Relaxed crystal structures

YSc2Sb (Cmcm), relaxed in r2SCAN+rVV10:
{"group": "Cmcm", "cell": {"a": 4.312, "b": 21.345, "c": 4.407}, "sites": [["Y", "4c", 0, 0.1934, 0.25], ["Sc", "4c", 0, 0.5577, 0.25], ["Sc", "4c", 0, 0.9445, 0.25], ["Sb", "4c", 0, 0.3406, 0.25]]}

YSc2Sb (Cmcm), relaxed in PBEsol:
{"group": "Cmcm", "cell": {"a": 4.305, "b": 21.216, "c": 4.31}, "sites": [["Y", "4c", 0, 0.1934, 0.25], ["Sc", "4c", 0, 0.5584, 0.25], ["Sc", "4c", 0, 0.9431, 0.25], ["Sb", "4c", 0, 0.3403, 0.25]]}

Sc5Zn2Sb (I4/mcm), relaxed in r2SCAN+rVV10:
{"group": "I4/mcm", "cell": {"a": 7.474, "c": 12.002}, "sites": [["Sc", "4c", 0, 0, 0], ["Sc", "16l", 0.1556, 0.6556, 0.1452], ["Zn", "8h", 0.3645, 0.8645, 0], ["Sb", "4a", 0, 0, 0.25]]}

YSc2Sb (P42/n), relaxed in r2SCAN+rVV10:
{"group": "P4_2/n", "origin": 2, "cell": {"a": 11.731, "c": 6.011}, "sites": [["Sc", "8g", 0.167, 0.6417, 0.7074], ["Y", "8g", 0.0995, 0.2828, 0.5357], ["Sc", "8g", 0.0726, 0.5334, 0.2353], ["Sb", "8g", 0.0413, 0.2947, 0.0419]]}
